Relaxed crystal structures

LaNi2In2 (C2/m), relaxed in r2SCAN:
{"group": "C2/m", "cell": {"a": 9.736, "b": 4.314, "c": 5.022, "beta": 103.05}, "sites": [["La", "2a", 0, 0, 0], ["Ni", "4i", 0.2587, 0, 0.8766], ["In", "4i", 0.3434, 0, 0.4134]]}

Y2NiSi (Amm2), relaxed in r2SCAN:
{"group": "Amm2", "cell": {"a": 4.04, "b": 3.99, "c": 10.615}, "sites": [["Y", "2a", 0, 0, 0.14], ["Y", "2b", 0.5, 0, 0.8617], ["Ni", "2a", 0, 0, 0.4371], ["Si", "2b", 0.5, 0, 0.5677]]}
